Relaxed surfaces of TaLu2SnC2 (P63/mmc)

Miller indices refer to the conventional cell with roughly a = 3.4 Å, c = 20.2 Å. A slab's termination, or an adsorbate's site, needn't be the most stable one. Unless it was free, the lattice is the bulk crystal's, which may come from another functional.

A (10-18) slab (24 C, 24 Lu, 12 Sn and 12 Ta atoms), relaxed in r2SCAN with the first 44 atoms held:
72
Lattice="3.3327 0 0 0 30.8561 0 0 0 31.199" pbc="T T F"
Ta 0 9.259 12.091
Sn 0 16.973 12.091
Ta 0 24.687 12.091
C 1.666 10.809 12.389
C 0 22.417 12.432
Lu 0 12.4 12.734
Lu 0 20.106 12.726
Lu 1.666 3.958 13.364
Lu 1.666 27.108 13.372
C 0 5.549 13.708
C 1.666 24.797 13.666
Ta 1.666 7.099 14.006
Sn 1.666 14.813 14.006
Ta 1.666 22.527 14.006
Sn 1.666 30.241 14.006
C 0 8.649 14.304
C 1.666 20.258 14.346
Lu 1.666 10.24 14.648
Lu 1.666 17.947 14.64
Lu 0 1.799 15.278
Lu 0 24.948 15.287
C 1.666 3.39 15.623
C 0 22.637 15.58
Ta 0 4.939 15.921
Sn 0 12.653 15.921
Ta 0 20.367 15.921
Sn 0 28.081 15.921
C 1.666 6.489 16.218
C 0 18.098 16.261
Lu 0 8.08 16.563
Lu 0 15.787 16.555
Lu 1.666 22.788 17.201
Lu 1.666 30.495 17.193
C 0 1.23 17.537
C 1.666 20.477 17.495
Ta 1.666 2.78 17.835
Sn 1.666 10.494 17.835
Ta 1.666 18.208 17.835
Sn 1.666 25.922 17.835
C 0 4.329 18.133
C 1.666 15.938 18.176
Lu 1.666 5.92 18.478
Lu 1.666 13.627 18.469
Lu 0 20.628 19.116
Lu 0 10.511 7.601
C 1.666 12.058 8.028
Ta 0 13.458 8.535
C 1.666 15.046 8.63
Lu 0 16.625 8.809
Lu 1.666 8.272 9.496
C 0 9.851 9.869
Sn 1.666 19.116 10.063
Ta 1.666 11.351 10.237
C 0 12.964 10.53
Lu 1.666 22.363 10.783
Lu 1.666 14.581 10.92
C 1.666 24.541 10.866
Lu 0 6.108 11.444
C 1.666 7.698 11.784
C 0 18.322 19.39
Ta 0 16.071 19.697
Sn 0 8.482 19.809
Sn 0 23.89 19.814
C 0 13.809 19.963
Lu 0 11.52 20.53
Lu 1.666 18.476 21.039
C 1.666 16.192 21.323
Ta 1.666 14.085 21.616
Sn 1.666 21.534 21.878
C 0 14.149 22.828
Lu 0 16.32 22.994
Sn 0 19.477 23.725
